Relaxed structures from a DFT study of the reaction SiCl2(g) → SiCl2* (addition to dangling bonds; the Si atom bridges the two sites) at neighbouring atoms of two dimers in one row (bare Ge and bare Ge) on clean Si(001)-2×1

They can include metastable forms and reference structures, such as a clean host or a free molecule. Learned potentials proposed many of the starting structures, and made any amorphous part.

A slab (Cl2Ge2H34Si111), relaxed in r2SCAN+rVV10 with the first 64 atoms held:
149
Lattice="15.3748 0 0 0 15.3748 0 0 0 27.5" pbc="T T F"
H 1.922 0.789 6
H 5.766 0.789 6
H 9.609 0.789 6
H 13.453 0.789 6
H 1.922 3.055 6
H 5.766 3.055 6
H 9.609 3.055 6
H 13.453 3.055 6
H 1.922 4.633 6
H 5.766 4.633 6
H 9.609 4.633 6
H 13.453 4.633 6
H 1.922 6.899 6
H 5.766 6.899 6
H 9.609 6.899 6
H 13.453 6.899 6
H 1.922 8.476 6
H 5.766 8.476 6
H 9.609 8.476 6
H 13.453 8.476 6
H 1.922 10.742 6
H 5.766 10.742 6
H 9.609 10.742 6
H 13.453 10.742 6
H 1.922 12.32 6
H 5.766 12.32 6
H 9.609 12.32 6
H 13.453 12.32 6
H 1.922 14.586 6
H 5.766 14.586 6
H 9.609 14.586 6
H 13.453 14.586 6
Si 1.922 1.922 6.968
Si 5.766 1.922 6.968
Si 9.609 1.922 6.968
Si 13.453 1.922 6.968
Si 1.922 5.766 6.968
Si 5.766 5.766 6.968
Si 9.609 5.766 6.968
Si 13.453 5.766 6.968
Si 1.922 9.609 6.968
Si 5.766 9.609 6.968
Si 9.609 9.609 6.968
Si 13.453 9.609 6.968
Si 1.922 13.453 6.968
Si 5.766 13.453 6.968
Si 9.609 13.453 6.968
Si 13.453 13.453 6.968
Si 0 1.922 8.327
Si 3.844 1.922 8.327
Si 7.687 1.922 8.327
Si 11.531 1.922 8.327
Si 0 5.766 8.327
Si 3.844 5.766 8.327
Si 7.687 5.766 8.327
Si 11.531 5.766 8.327
Si 0 9.609 8.327
Si 3.844 9.609 8.327
Si 7.687 9.609 8.327
Si 11.531 9.609 8.327
Si 0 13.453 8.327
Si 3.844 13.453 8.327
Si 7.687 13.453 8.327
Si 11.531 13.453 8.327
Si 15.348 0 9.69
Si 3.866 3.846 9.693
Si 7.629 3.848 9.696
Si 11.529 3.849 9.699
Si 15.309 3.842 9.68
Si 3.899 7.679 9.673
Si 7.666 7.684 9.677
Si 11.602 7.676 9.669
Si 15.364 7.684 9.681
Si 3.859 11.538 9.677
Si 7.636 11.532 9.679
Si 11.571 11.544 9.667
Si 15.323 11.535 9.676
Si 3.905 15.373 9.686
Si 7.671 15.373 9.695
Si 11.57 15.368 9.702
Si 1.946 -0.001 10.942
Si 1.888 3.84 10.939
Si 1.954 7.683 10.941
Si 9.646 7.666 10.911
Si 1.897 11.53 10.94
Si 9.61 11.559 10.911
Si 9.567 3.872 10.992
Si 9.616 15.356 10.993
Si 13.419 3.837 11.136
Si 5.779 7.668 11.122
Si 13.486 7.681 11.127
Si 5.738 11.542 11.122
Si 13.442 11.546 11.126
Si 5.793 -0.001 11.151
Si 5.745 3.852 11.162
Si 13.467 15.372 11.152
Si 9.705 9.612 12.143
Si 1.918 1.92 12.269
Si 9.594 1.928 12.296
Si 1.913 5.759 12.266
Si 9.548 5.811 12.328
Si 1.941 9.606 12.265
Si 9.597 13.418 12.327
Si 1.914 13.451 12.268
Si 13.453 5.759 12.537
Si 5.743 9.605 12.48
Si 13.494 9.614 12.506
Si 5.759 1.921 12.563
Si 13.443 1.923 12.559
Si 5.768 5.777 12.586
Si 5.753 13.445 12.563
Si 13.437 13.452 12.564
Si 7.857 9.605 13.5
Si 11.462 9.616 13.705
Si 3.729 1.814 13.811
Si 11.416 1.825 13.826
Si 0.102 2.024 13.805
Si 7.78 2.03 13.831
Si 0.097 5.645 13.802
Si 11.422 5.82 13.787
Si 3.723 5.869 13.805
Si 3.754 9.498 13.803
Si 0.12 9.719 13.785
Si 0.099 13.339 13.804
Si 11.401 13.496 13.823
Si 3.724 13.56 13.806
Si 7.776 5.738 13.904
Si 7.756 13.381 13.872
Si 2.843 3.842 14.546
Si 0.978 7.68 14.517
Si 2.859 11.522 14.538
Si 0.985 15.367 14.539
Si 8.696 0.021 14.584
Si 10.487 3.832 14.566
Ge 8.376 7.841 15.03
Si 10.822 7.757 14.984
Ge 8.456 11.351 15.028
Si 10.895 11.502 14.97
Si 3.192 7.685 15.248
Si 10.915 15.356 15.234
Si 0.617 3.837 15.267
Si 8.277 3.856 15.268
Si 0.632 11.522 15.26
Si 3.208 15.372 15.269
H 11.393 7.775 16.361
H 11.421 11.434 16.364
Si 7.806 9.623 16.629
Cl 5.773 9.706 16.981
Cl 8.763 9.607 18.45

A slab (Cl2Ge2H32Si111), relaxed in r2SCAN+rVV10 with the first 64 atoms held:
147
Lattice="15.3748 0 0 0 15.3748 0 0 0 27.5" pbc="T T F"
H 1.922 0.789 6
H 5.766 0.789 6
H 9.609 0.789 6
H 13.453 0.789 6
H 1.922 3.055 6
H 5.766 3.055 6
H 9.609 3.055 6
H 13.453 3.055 6
H 1.922 4.633 6
H 5.766 4.633 6
H 9.609 4.633 6
H 13.453 4.633 6
H 1.922 6.899 6
H 5.766 6.899 6
H 9.609 6.899 6
H 13.453 6.899 6
H 1.922 8.476 6
H 5.766 8.476 6
H 9.609 8.476 6
H 13.453 8.476 6
H 1.922 10.742 6
H 5.766 10.742 6
H 9.609 10.742 6
H 13.453 10.742 6
H 1.922 12.32 6
H 5.766 12.32 6
H 9.609 12.32 6
H 13.453 12.32 6
H 1.922 14.586 6
H 5.766 14.586 6
H 9.609 14.586 6
H 13.453 14.586 6
Si 1.922 1.922 6.968
Si 5.766 1.922 6.968
Si 9.609 1.922 6.968
Si 13.453 1.922 6.968
Si 1.922 5.766 6.968
Si 5.766 5.766 6.968
Si 9.609 5.766 6.968
Si 13.453 5.766 6.968
Si 1.922 9.609 6.968
Si 5.766 9.609 6.968
Si 9.609 9.609 6.968
Si 13.453 9.609 6.968
Si 1.922 13.453 6.968
Si 5.766 13.453 6.968
Si 9.609 13.453 6.968
Si 13.453 13.453 6.968
Si 0 1.922 8.327
Si 3.844 1.922 8.327
Si 7.687 1.922 8.327
Si 11.531 1.922 8.327
Si 0 5.766 8.327
Si 3.844 5.766 8.327
Si 7.687 5.766 8.327
Si 11.531 5.766 8.327
Si 0 9.609 8.327
Si 3.844 9.609 8.327
Si 7.687 9.609 8.327
Si 11.531 9.609 8.327
Si 0 13.453 8.327
Si 3.844 13.453 8.327
Si 7.687 13.453 8.327
Si 11.531 13.453 8.327
Si 3.904 -0.001 9.686
Si 15.348 0 9.688
Si 3.865 3.846 9.693
Si 7.627 3.849 9.694
Si 11.527 3.85 9.699
Si 15.309 3.842 9.678
Si 3.9 7.679 9.671
Si 7.669 7.683 9.68
Si 11.6 7.676 9.672
Si 15.364 7.684 9.68
Si 3.861 11.538 9.676
Si 7.641 11.532 9.683
Si 11.57 11.544 9.668
Si 15.324 11.535 9.675
Si 7.668 15.373 9.693
Si 11.567 15.367 9.704
Si 1.946 -0.001 10.941
Si 1.888 3.839 10.937
Si 1.954 7.683 10.94
Si 9.648 7.659 10.922
Si 1.899 11.53 10.939
Si 9.616 11.555 10.923
Si 9.564 3.87 10.99
Si 9.611 15.352 10.994
Si 5.792 0.001 11.149
Si 13.468 0 11.148
Si 13.42 3.838 11.133
Si 5.778 7.665 11.119
Si 13.487 7.682 11.126
Si 5.737 11.545 11.12
Si 13.444 11.548 11.125
Si 5.743 3.852 11.162
Si 9.703 9.605 12.158
Si 1.914 1.92 12.269
Si 9.588 1.926 12.289
Si 1.913 5.759 12.264
Si 9.545 5.804 12.34
Si 1.943 9.606 12.264
Si 9.595 13.415 12.337
Si 1.915 13.451 12.267
Si 13.463 5.76 12.532
Si 5.736 9.604 12.472
Si 13.505 9.616 12.503
Si 5.759 1.923 12.563
Si 13.444 1.926 12.554
Si 5.768 5.775 12.587
Si 5.753 13.45 12.56
Si 13.446 13.455 12.56
Si 7.841 9.606 13.498
Si 11.486 9.626 13.713
Si 3.726 1.813 13.808
Si 11.412 1.837 13.81
Si 0.098 2.026 13.806
Si 7.778 2.038 13.83
Si 0.1 5.646 13.802
Si 11.44 5.818 13.79
Si 3.722 5.869 13.803
Si 3.755 9.496 13.801
Si 0.126 9.722 13.788
Si 0.104 13.339 13.805
Si 11.416 13.517 13.82
Si 3.725 13.563 13.804
Si 7.771 5.731 13.911
Si 7.75 13.386 13.874
Si 2.84 3.841 14.543
Si 0.979 7.682 14.518
Si 2.865 11.524 14.536
Si 0.983 15.37 14.54
Si 8.691 0.029 14.58
Si 10.491 3.843 14.562
Si 10.799 7.755 14.93
Si 10.879 11.52 14.921
Ge 8.355 7.84 15.029
Ge 8.45 11.354 15.023
Si 10.91 0 15.222
Si 3.194 7.684 15.248
Si 3.206 -0.001 15.268
Si 0.615 3.838 15.27
Si 8.281 3.856 15.281
Si 0.64 11.524 15.264
Si 7.81 9.628 16.631
Cl 5.778 9.715 16.993
Cl 8.774 9.606 18.448
